Relaxed structures from a DFT study of Sr on Hf's site in HfO2 (P21/c)

They can include metastable forms and reference structures, such as a clean host or a free molecule. Learned potentials proposed many of the starting structures, and made any amorphous part.

A periodic cell (Hf47O96Sr, charge +2, net moment 2 μB), relaxed in HSE06:
144
Lattice="-4.2489 10.3633 -5.2169 4.2489 10.3633 5.2169 11.0918 -5.1816 -5.2374" pbc="T T T"
Sr 7.71 5.246 -9.018
O 6.116 6.62 -7.833
O 6.637 9.114 -7.762
O 6.517 3.71 -7.657
O 8.5 11.285 -7.076
O 8.471 0.868 -7.05
O 3.353 6.045 -7.025
Hf 5.012 10.151 -6.775
Hf 5.08 4.974 -6.734
Hf 7.154 7.708 -6.363
Hf 7.295 2.342 -6.295
Hf 2.185 7.555 -6.316
O 8.427 6.035 -6.189
O 8.999 -1.691 -6.042
O 9.044 3.43 -6.035
O 3.895 3.467 -6.013
O 3.92 8.621 -6.023
O 8.988 8.654 -6.041
O -1.286 8.709 -5.944
O 10.829 -3.807 -5.484
O 5.707 11.593 -5.354
O 5.725 1.226 -5.337
O 10.858 1.269 -5.34
O 0.626 6.445 -5.338
O 10.939 6.432 -5.342
O 5.785 6.455 -5.255
O 10.835 11.547 -5.338
O 0.608 11.64 -5.302
O 10.999 14.097 -5.339
O 6.201 3.9 -5.099
O 1.095 9.112 -5.107
O 6.219 9.083 -5.12
O 8.319 6.525 -4.826
O 8.038 12.027 -4.488
O 8.038 1.697 -4.415
O 2.926 6.907 -4.41
O 2.928 12.094 -4.425
Hf 9.768 -2.383 -4.172
Hf 9.74 2.795 -4.152
Hf 9.864 8.003 -4.182
O -2.255 12.475 -4.163
Hf 4.628 2.789 -4.14
Hf -0.454 7.999 -4.107
Hf 4.625 7.969 -4.114
Hf -0.316 13.206 -4.112
Hf 4.645 13.182 -4.134
Hf 9.694 13.093 -4.047
Hf 6.839 0.203 -3.707
Hf 11.966 0.249 -3.742
Hf 6.811 5.307 -3.685
Hf 1.762 5.397 -3.711
Hf 12.012 5.403 -3.716
Hf 1.772 10.565 -3.686
Hf 6.863 10.553 -3.693
Hf 12.004 10.583 -3.718
Hf 6.874 15.758 -3.709
O 8.559 -0.887 -3.426
O 3.484 4.308 -3.411
O 8.554 4.257 -3.397
O 8.527 9.331 -3.416
O 3.504 9.517 -3.434
O 3.477 14.672 -3.403
O 8.568 14.656 -3.402
O -1.39 9.537 -3.264
O 10.426 6.517 -2.768
O 5.286 1.342 -2.707
O 10.395 1.339 -2.736
O 0.2 6.52 -2.717
O 5.301 6.499 -2.706
O 10.397 11.614 -2.743
O 0.212 11.712 -2.688
O 5.326 11.693 -2.746
O 5.311 16.882 -2.737
O 5.781 -1.33 -2.494
O 10.897 3.848 -2.51
O 0.68 3.861 -2.512
O 5.804 3.862 -2.502
O 5.789 9.019 -2.513
O 10.907 9.017 -2.538
O 0.679 14.237 -2.498
O 5.787 14.207 -2.515
O 0.835 9.02 -2.431
O 7.708 6.199 -2.002
O 7.653 11.249 -1.871
O 7.594 0.881 -1.82
O 2.508 6.028 -1.812
O 12.724 6.06 -1.845
O 2.533 11.242 -1.812
O 2.524 16.447 -1.813
O 2.468 0.883 -1.708
Hf 9.341 4.979 -1.561
Hf 4.199 -0.212 -1.497
Hf -0.906 4.987 -1.529
Hf 4.221 4.977 -1.52
Hf 9.334 10.113 -1.543
Hf 4.236 10.152 -1.528
Hf -0.907 15.33 -1.52
Hf 4.243 15.342 -1.533
Hf -0.743 10.066 -1.437
Hf 11.455 2.317 -1.128
Hf 6.445 2.383 -1.087
Hf 1.326 2.472 -1.117
Hf 1.378 7.528 -1.079
Hf 6.452 7.566 -1.103
Hf 11.556 7.561 -1.099
Hf 1.376 12.738 -1.093
Hf 6.449 12.738 -1.108
Hf 1.3 17.91 -1.097
O 3.1 3.449 -0.797
O 8.144 3.509 -0.802
O 13.145 3.618 -0.816
O 3.092 8.626 -0.807
O 8.129 8.687 -0.765
O 3.06 13.848 -0.812
O 9.992 6.431 -0.136
O 4.896 6.45 -0.11
O 4.89 11.626 -0.141
O 10.484 3.901 0.089
O 0.236 3.968 0.087
O 5.407 3.959 0.104
O 0.272 9.082 0.138
O 5.387 9.118 0.099
O 10.466 9.088 0.092
O 0.25 14.26 0.107
O 5.377 14.294 0.094
O 7.228 6.863 0.744
O 2.109 6.883 0.801
O 12.316 6.88 0.771
O 2.107 12.089 0.8
O 7.191 12.059 0.788
O 2.012 17.345 0.834
Hf 3.819 7.995 1.076
Hf 8.906 7.993 1.082
Hf 3.808 13.186 1.056
Hf 6.038 5.426 1.526
Hf 6.022 10.565 1.514
O 2.585 4.267 1.772
O 2.632 9.5 1.791
O 2.634 14.698 1.785
O 7.719 9.476 1.854
O 4.477 11.716 2.44
O 4.436 6.513 2.498
O 4.956 9.043 2.686
Hf 3.398 10.261 3.612

A periodic cell (Hf47O96Sr), relaxed in HSE06:
144
Lattice="-4.2489 10.3633 -5.2169 4.2489 10.3633 5.2169 11.0918 -5.1816 -5.2374" pbc="T T T"
Sr 7.741 5.302 -8.949
O 6.089 6.643 -7.807
O 6.644 9.117 -7.755
O 6.501 3.71 -7.651
O 8.486 0.882 -7.059
O 3.346 6.039 -7.018
O 8.47 11.254 -7.046
Hf 5.03 10.19 -6.775
Hf 5.078 4.966 -6.745
Hf 7.294 2.345 -6.316
Hf 2.194 7.557 -6.315
Hf 7.142 7.721 -6.349
O 8.418 6.039 -6.201
O 8.993 8.638 -6.054
O 8.982 -1.673 -6.028
O 9.034 3.442 -6.017
O 3.888 3.463 -6.025
O 3.929 8.633 -6.026
O -1.234 8.684 -5.964
O 10.752 -3.833 -5.457
O 5.725 1.236 -5.353
O 10.855 11.567 -5.353
O 10.863 1.272 -5.346
O 0.648 6.426 -5.341
O 10.937 6.436 -5.343
O 0.624 11.625 -5.322
O 5.711 11.611 -5.339
O 5.78 6.459 -5.245
O 6.192 3.903 -5.102
O 1.114 9.106 -5.1
O 6.22 9.096 -5.112
O 8.318 6.519 -4.833
O 8.036 1.697 -4.423
O 2.925 6.914 -4.404
O 8.039 12.041 -4.447
O 2.935 12.087 -4.432
O -2.182 12.308 -4.393
Hf 9.769 -2.383 -4.17
Hf 9.865 8.006 -4.189
Hf 9.732 13.15 -4.157
Hf 4.623 2.79 -4.149
Hf 9.742 2.794 -4.143
Hf -0.438 7.982 -4.114
Hf 4.618 7.981 -4.113
Hf -0.463 13.189 -4.142
Hf 4.646 13.182 -4.14
Hf 6.847 0.207 -3.711
Hf 11.992 0.246 -3.727
Hf 6.802 5.308 -3.687
Hf 1.761 5.381 -3.702
Hf 12.019 5.41 -3.699
Hf 1.756 10.585 -3.694
Hf 6.866 10.577 -3.699
Hf 12.007 10.59 -3.721
Hf 6.872 15.762 -3.714
O 8.564 -0.87 -3.419
O 8.533 4.249 -3.393
O 3.5 4.327 -3.434
O 8.525 9.337 -3.429
O 3.496 9.525 -3.431
O 3.467 14.658 -3.397
O 8.583 14.695 -3.426
O -1.405 9.452 -3.231
O 10.413 6.525 -2.775
O 10.404 11.619 -2.769
O 5.292 1.346 -2.725
O 10.4 1.352 -2.736
O 0.209 6.516 -2.716
O 5.3 6.509 -2.704
O 0.187 11.695 -2.692
O 5.32 11.699 -2.736
O 5.309 16.885 -2.741
O 5.787 -1.329 -2.497
O 0.683 3.857 -2.494
O 5.801 3.866 -2.506
O 10.87 3.868 -2.518
O 5.781 9.024 -2.51
O 10.904 9.016 -2.537
O 0.681 14.224 -2.485
O 5.786 14.209 -2.51
O 0.851 9.027 -2.424
O 7.702 6.206 -2.013
O 7.636 11.232 -1.853
O 2.498 0.87 -1.788
O 7.594 0.893 -1.82
O 2.516 6.04 -1.81
O 12.711 6.062 -1.833
O 2.532 11.258 -1.821
O 2.532 16.44 -1.825
Hf 9.33 4.978 -1.562
Hf 9.337 10.125 -1.557
Hf 4.207 -0.217 -1.51
Hf -0.89 4.971 -1.519
Hf 4.226 4.979 -1.515
Hf 4.23 10.155 -1.529
Hf -0.911 15.34 -1.543
Hf 4.23 15.335 -1.531
Hf -0.734 10.058 -1.438
Hf 1.335 2.391 -1.055
Hf 6.423 2.39 -1.076
Hf 11.527 2.385 -1.105
Hf 1.379 7.531 -1.074
Hf 6.446 7.569 -1.1
Hf 11.557 7.56 -1.102
Hf 1.366 12.748 -1.1
Hf 6.44 12.735 -1.104
Hf 1.309 17.93 -1.086
O 3.091 3.47 -0.854
O 8.12 3.524 -0.796
O 13.16 3.512 -0.806
O 3.089 8.639 -0.801
O 8.134 8.679 -0.781
O 3.059 13.846 -0.793
O 9.986 6.44 -0.147
O 4.887 6.452 -0.107
O 4.881 11.621 -0.131
O 0.111 19.325 -0.03
O 5.38 3.948 0.099
O 10.443 3.924 0.1
O 0.225 3.965 0.106
O 0.27 9.087 0.141
O 5.385 9.112 0.099
O 10.455 9.102 0.09
O 0.247 14.266 0.114
O 5.375 14.277 0.108
O 7.226 6.843 0.733
O 2.092 6.924 0.811
O 12.285 6.912 0.788
O 2.103 12.087 0.802
O 7.188 12.06 0.779
O 2.071 17.283 0.806
Hf 3.817 7.999 1.087
Hf 8.898 7.989 1.073
Hf 3.81 13.168 1.094
Hf 6.014 5.399 1.53
Hf 6.005 10.573 1.528
O 2.65 4.396 1.777
O 2.62 9.489 1.811
O 7.716 9.462 1.835
O 2.623 14.671 1.811
O 4.452 6.528 2.502
O 4.458 11.69 2.466
O 4.942 9.036 2.687
Hf 3.35 10.148 3.7

A periodic cell (Hf47O96Sr, charge -1, net moment 1 μB), relaxed in HSE06:
144
Lattice="-4.2489 10.3633 -5.2169 4.2489 10.3633 5.2169 11.0918 -5.1816 -5.2374" pbc="T T T"
Sr 7.785 5.283 -8.962
O 6.05 6.584 -7.838
O 6.463 3.691 -7.675
O 6.693 9.045 -7.738
O 8.489 0.882 -7.064
O 8.486 11.248 -7.054
O 3.318 6.012 -7.018
O 8.599 6.11 -6.862
Hf 5.078 4.966 -6.759
Hf 5.095 10.114 -6.762
Hf 7.239 2.324 -6.35
Hf 2.203 7.545 -6.318
Hf 7.309 7.522 -6.318
O 8.959 3.494 -6.051
O 8.981 -1.686 -6.012
O 3.892 3.455 -6.014
O 3.911 8.622 -6.034
O 9.013 8.677 -6.01
O -1.314 8.788 -5.823
O 10.767 -3.844 -5.474
O 5.73 1.238 -5.352
O 10.846 1.278 -5.36
O 5.716 11.6 -5.351
O 10.849 11.565 -5.35
O 0.629 6.422 -5.336
O 5.734 6.409 -5.296
O 10.903 6.466 -5.3
O 0.639 11.607 -5.341
O 6.22 3.905 -5.106
O 1.093 9.08 -5.114
O 6.208 9.094 -5.122
O -2.115 12.237 -4.489
O 8.052 1.711 -4.438
O 2.926 6.906 -4.417
O 8.018 6.936 -4.371
O 2.933 12.082 -4.433
O 8.02 12.051 -4.445
Hf 9.715 13.147 -4.16
Hf -0.451 13.19 -4.17
Hf 4.648 13.157 -4.153
Hf 9.796 -2.423 -4.141
Hf 4.656 2.799 -4.145
Hf 9.783 2.764 -4.131
Hf -0.412 7.894 -4.122
Hf 4.661 7.97 -4.143
Hf 9.753 7.985 -4.14
Hf 6.89 0.196 -3.7
Hf 12.001 0.206 -3.719
Hf 1.784 5.37 -3.695
Hf 6.874 5.384 -3.715
Hf 11.994 5.406 -3.697
Hf 11.992 10.549 -3.726
Hf 1.772 10.562 -3.705
Hf 6.856 10.558 -3.714
Hf 6.863 15.751 -3.715
O 8.605 4.306 -3.476
O 8.596 -0.896 -3.417
O 3.5 4.316 -3.433
O 3.498 9.498 -3.434
O 8.574 9.48 -3.413
O 3.472 14.658 -3.422
O 8.55 14.673 -3.439
O -1.693 8.97 -2.923
O 10.408 11.612 -2.765
O 5.312 1.318 -2.736
O 10.411 1.32 -2.748
O 0.218 6.482 -2.713
O 5.313 6.518 -2.721
O 10.402 6.496 -2.734
O 0.173 11.659 -2.73
O 5.306 11.689 -2.744
O 5.293 16.878 -2.735
O 5.782 -1.342 -2.497
O 0.681 3.848 -2.503
O 5.798 3.836 -2.514
O 10.883 3.827 -2.527
O 0.76 9.038 -2.513
O 5.787 9.02 -2.509
O 10.888 8.997 -2.51
O 0.69 14.206 -2.489
O 5.775 14.197 -2.512
O 2.549 16.463 -1.853
O 2.521 0.886 -1.834
O 7.622 0.851 -1.82
O 7.607 6.021 -1.811
O 2.529 6.067 -1.821
O 12.714 6.063 -1.841
O 2.514 11.249 -1.829
O 7.614 11.228 -1.829
Hf 4.208 -0.222 -1.515
Hf -0.904 4.945 -1.513
Hf 4.253 4.977 -1.535
Hf 9.333 4.961 -1.549
Hf 4.228 10.149 -1.539
Hf 9.324 10.129 -1.548
Hf -0.827 10.208 -1.456
Hf -0.899 15.315 -1.522
Hf 4.224 15.323 -1.545
Hf 1.345 2.378 -1.08
Hf 6.447 2.364 -1.107
Hf 11.532 2.364 -1.108
Hf 6.443 7.546 -1.099
Hf 1.348 7.554 -1.099
Hf 11.555 7.553 -1.089
Hf 6.449 12.732 -1.1
Hf 1.351 12.751 -1.079
Hf 1.296 17.914 -1.076
O 3.085 3.503 -0.858
O 8.166 3.437 -0.843
O 13.148 3.513 -0.811
O 8.146 8.64 -0.804
O 3.048 8.659 -0.803
O 3.045 13.845 -0.794
O 4.873 6.446 -0.111
O 9.977 6.429 -0.132
O 4.884 11.616 -0.139
O 0.094 19.3 -0.039
O 5.394 3.939 0.088
O 10.44 3.92 0.094
O 0.237 3.95 0.104
O 0.213 9.112 0.11
O 5.362 9.103 0.089
O 10.453 9.1 0.108
O 0.257 14.26 0.118
O 5.366 14.278 0.106
O 2.119 17.155 0.731
O 2.069 6.914 0.789
O 7.194 6.881 0.77
O 12.282 6.9 0.796
O 2.112 12.055 0.788
O 7.2 12.054 0.783
Hf 3.797 7.991 1.081
Hf 8.9 7.976 1.077
Hf 3.81 13.159 1.09
Hf 6.014 5.403 1.519
Hf 6.007 10.568 1.514
O 2.651 4.359 1.787
O 2.598 9.473 1.811
O 2.606 14.624 1.836
O 7.698 9.426 1.858
O 4.45 6.522 2.498
O 4.46 11.677 2.451
O 4.935 9.031 2.682
Hf 3.346 10.136 3.694

A periodic cell (Hf47O96Sr), relaxed in HSE06:
144
Lattice="-4.2489 10.3633 -5.2169 4.2489 10.3633 5.2169 11.0918 -5.1816 -5.2374" pbc="T T T"
Hf 7.713 5.402 -8.906
O 6.158 6.523 -7.959
O 6.663 9.021 -7.766
O 6.654 3.85 -7.729
O 8.457 0.85 -7.018
O 8.472 6.048 -7.035
O 3.369 6.055 -7.027
O 8.491 11.233 -7.05
Hf 5.097 4.952 -6.756
Hf 5.116 10.139 -6.76
Hf 2.22 7.689 -6.59
Hf 7.308 2.398 -6.317
Hf 7.281 7.572 -6.29
O 3.866 8.646 -6.246
O 9.035 -1.758 -6.058
O 9.045 3.452 -6.054
O 9.055 8.624 -6.052
O 3.914 3.463 -6.021
O -1.192 8.662 -5.996
O 5.852 6.3 -5.38
O 0.683 6.604 -5.388
O 0.602 11.668 -5.36
O 10.846 -3.943 -5.33
O 5.743 1.257 -5.348
O 10.856 1.256 -5.347
O 10.844 6.433 -5.341
O 5.707 11.636 -5.342
O 10.879 11.62 -5.341
O 1.122 9.159 -5.168
O 6.287 9.156 -5.209
O 6.244 3.861 -5.102
O 1.981 6.705 -4.727
O 8.062 1.746 -4.44
O 8.066 6.916 -4.417
O -2.179 12.085 -4.399
O 2.91 12.141 -4.415
O 8.037 12.057 -4.431
Hf 9.79 2.801 -4.15
Hf 9.748 13.147 -4.155
Hf 4.669 13.15 -4.156
Hf 9.768 -2.371 -4.144
Hf 4.691 2.777 -4.146
Sr 4.443 7.791 -4.091
Hf 9.768 7.991 -4.148
Hf -0.46 8.059 -4.098
Hf -0.46 13.186 -4.145
Hf 6.903 0.237 -3.748
Hf 11.989 0.205 -3.715
Hf 6.921 5.387 -3.702
Hf 11.984 5.381 -3.703
Hf 6.825 10.511 -3.713
Hf 1.754 10.623 -3.69
Hf 11.998 10.579 -3.718
Hf 6.89 15.752 -3.727
O 8.631 -0.815 -3.501
O 8.631 4.305 -3.433
O 3.561 4.373 -3.44
Hf 1.729 5.101 -3.438
O -1.642 9.516 -3.409
O 8.598 9.501 -3.434
O 3.419 9.666 -3.373
O 3.481 14.664 -3.403
O 8.6 14.674 -3.446
O 5.312 16.892 -2.791
O 5.304 1.316 -2.748
O 10.433 1.332 -2.735
O 0.2 6.465 -2.706
O 10.446 6.518 -2.743
O 0.154 11.728 -2.717
O 5.31 11.716 -2.725
O 10.433 11.703 -2.742
O 5.75 -1.273 -2.625
O 5.445 6.361 -2.575
O 5.81 3.792 -2.5
O 10.928 3.835 -2.517
O 0.661 9.029 -2.506
O 10.916 9.031 -2.532
O 0.683 14.229 -2.503
O 5.8 14.211 -2.504
O 0.622 3.763 -2.442
O 5.833 9.084 -2.415
O 2.619 6.146 -1.893
O 2.487 0.862 -1.798
O 7.622 0.874 -1.84
O 12.724 6.025 -1.8
O 7.726 6.099 -1.826
O 2.454 11.273 -1.758
O 7.636 11.253 -1.813
O 2.57 16.449 -1.795
Hf 9.345 10.159 -1.565
Hf 4.213 15.262 -1.58
Hf 4.21 -0.181 -1.542
Hf -0.947 4.974 -1.49
Hf 4.323 4.971 -1.486
Hf 9.359 4.967 -1.539
Hf -0.907 10.173 -1.514
Hf 4.199 10.163 -1.55
Hf -0.895 15.33 -1.519
Hf 6.469 2.359 -1.103
Hf 11.556 2.357 -1.092
Hf 1.33 7.566 -1.087
Hf 6.448 7.563 -1.109
Hf 11.552 7.557 -1.113
Hf 6.464 12.721 -1.099
Hf 1.284 12.751 -1.09
Hf 1.342 17.936 -1.067
Hf 1.323 2.328 -1.034
O 13.281 3.433 -0.826
O 3.017 3.491 -0.83
O 8.17 3.472 -0.815
O 3.04 8.647 -0.804
O 8.171 8.658 -0.829
O 3.033 13.819 -0.813
O 4.871 6.449 -0.069
O 10.009 6.436 -0.139
O 4.872 11.644 -0.115
O 0.239 3.927 0.11
O 10.485 3.921 0.101
O 5.366 3.951 0.114
O 0.257 9.102 0.106
O 5.338 9.106 0.14
O 10.487 9.118 0.057
O 0.251 14.302 0.114
O 5.311 14.344 0.126
O 0.245 19.46 0.126
O 2.082 6.88 0.772
O 7.196 6.891 0.78
O 12.278 6.933 0.814
O 2.036 12.1 0.824
O 7.165 12.117 0.823
O 2.117 17.266 0.819
Hf 8.882 8.007 1.012
Hf 3.793 7.989 1.087
Hf 3.74 13.126 1.069
Hf 6.011 5.417 1.534
Hf 5.988 10.574 1.515
O 2.626 4.324 1.799
O 2.616 9.491 1.809
O 7.693 9.485 1.798
O 2.633 14.687 1.805
O 4.473 6.524 2.52
O 4.423 11.676 2.5
O 4.925 9.027 2.738
Hf 3.351 10.132 3.702

A periodic cell (Hf47O96Sr, charge -2), relaxed in HSE06:
144
Lattice="-4.2489 10.3633 -5.2169 4.2489 10.3633 5.2169 11.0918 -5.1816 -5.2374" pbc="T T T"
Hf 7.74 5.395 -8.929
O 6.174 6.512 -7.983
O 6.664 9.008 -7.791
O 6.658 3.841 -7.729
O 8.492 6.044 -7.054
O 8.469 0.848 -7.022
O 3.378 6.024 -7.041
O 8.47 11.215 -7.043
Hf 5.103 4.946 -6.758
Hf 5.094 10.122 -6.767
Hf 7.303 2.374 -6.308
Hf 2.191 7.554 -6.339
Hf 7.307 7.563 -6.322
O 3.855 8.661 -6.258
O 9.043 -1.757 -6.077
O 9.076 8.603 -6.066
O 3.916 3.458 -6.027
O 9.03 3.453 -6.047
O -1.231 8.655 -6.028
O 10.853 -3.93 -5.361
O 10.85 1.252 -5.355
O 5.9 6.292 -5.41
O 0.449 6.425 -5.373
O 0.608 11.638 -5.351
O 5.744 1.233 -5.337
O 10.846 6.43 -5.34
O 6.372 9.206 -5.251
O 5.693 11.648 -5.339
O 10.837 11.615 -5.347
O 6.232 3.853 -5.095
O 1.084 9.127 -5.131
O 2.679 6.859 -4.504
O 8.051 1.735 -4.428
O 8.063 6.923 -4.413
O -2.189 12.089 -4.416
O 8.037 12.073 -4.438
O 2.887 12.16 -4.399
Hf 9.773 -2.375 -4.162
Hf 9.779 2.797 -4.156
Hf -0.45 7.975 -4.157
Hf 9.753 13.155 -4.155
Hf 4.653 2.797 -4.132
Sr 4.647 7.911 -4.11
Hf 9.765 7.99 -4.144
Hf -0.466 13.171 -4.149
Hf 4.645 13.177 -4.144
Hf 6.883 0.213 -3.71
Hf 11.98 0.208 -3.724
Hf 1.723 5.373 -3.709
Hf 6.908 5.379 -3.697
Hf 11.984 5.394 -3.715
Hf 1.754 10.599 -3.679
Hf 6.844 10.55 -3.713
Hf 11.984 10.585 -3.709
Hf 6.88 15.76 -3.702
O 8.641 -0.807 -3.516
O 8.598 14.668 -3.452
O 3.485 4.318 -3.423
O 8.624 4.305 -3.428
O -1.632 9.495 -3.423
O 8.607 9.508 -3.436
O 3.457 9.715 -3.377
O 3.47 14.7 -3.433
O 5.29 1.314 -2.736
O 10.43 1.337 -2.743
O 0.178 6.507 -2.714
O 10.44 6.521 -2.736
O 0.159 11.718 -2.715
O 5.313 11.735 -2.721
O 10.423 11.703 -2.735
O 5.31 16.882 -2.738
O 5.44 6.359 -2.567
O 5.753 -1.319 -2.54
O 0.645 3.815 -2.502
O 5.797 3.795 -2.51
O 10.921 3.838 -2.518
O 0.671 9.023 -2.508
O 10.906 9.03 -2.511
O 0.668 14.22 -2.506
O 5.784 14.226 -2.51
O 5.886 9.125 -2.375
O 2.488 0.865 -1.815
O 7.619 0.89 -1.832
O 2.507 6.047 -1.816
O 12.714 6.023 -1.804
O 7.728 6.102 -1.821
O 7.651 11.272 -1.828
O 2.463 16.411 -1.812
O 2.443 11.256 -1.734
Hf 4.215 -0.213 -1.536
Hf -0.898 4.961 -1.527
Hf 4.24 4.97 -1.529
Hf 9.358 4.966 -1.531
Hf -0.893 10.148 -1.536
Hf 4.204 10.166 -1.543
Hf 9.33 10.152 -1.543
Hf -0.9 15.33 -1.527
Hf 4.197 15.332 -1.535
Hf 1.323 2.368 -1.095
Hf 6.445 2.368 -1.098
Hf 11.54 2.357 -1.097
Hf 1.334 7.552 -1.101
Hf 6.451 7.556 -1.087
Hf 11.555 7.557 -1.101
Hf 6.445 12.74 -1.104
Hf 1.296 12.757 -1.076
Hf 1.313 17.925 -1.08
O 3.037 3.443 -0.819
O 13.274 3.434 -0.84
O 8.159 3.476 -0.821
O 3.053 8.626 -0.826
O 8.182 8.651 -0.801
O 3.029 13.826 -0.806
O 4.853 6.45 -0.076
O 10.004 6.435 -0.117
O 4.867 11.633 -0.117
O 0.249 3.928 0.088
O 5.343 3.944 0.098
O 10.479 3.925 0.1
O 0.247 9.104 0.105
O 5.337 9.1 0.147
O 10.491 9.097 0.096
O 0.244 14.305 0.122
O 5.348 14.282 0.094
O 0.222 19.47 0.118
O 2.054 6.912 0.8
O 7.187 6.902 0.799
O 12.297 6.917 0.798
O 2.04 12.118 0.841
O 7.176 12.075 0.79
O 2.033 17.297 0.823
Hf 3.784 7.986 1.084
Hf 8.906 7.997 1.073
Hf 3.777 13.163 1.076
Hf 5.992 5.408 1.518
Hf 5.995 10.574 1.512
O 2.617 4.325 1.785
O 2.616 9.51 1.79
O 7.701 9.482 1.797
O 2.621 14.701 1.787
O 4.417 6.524 2.505
O 4.425 11.684 2.486
O 4.908 9.026 2.733
Hf 3.347 10.141 3.696
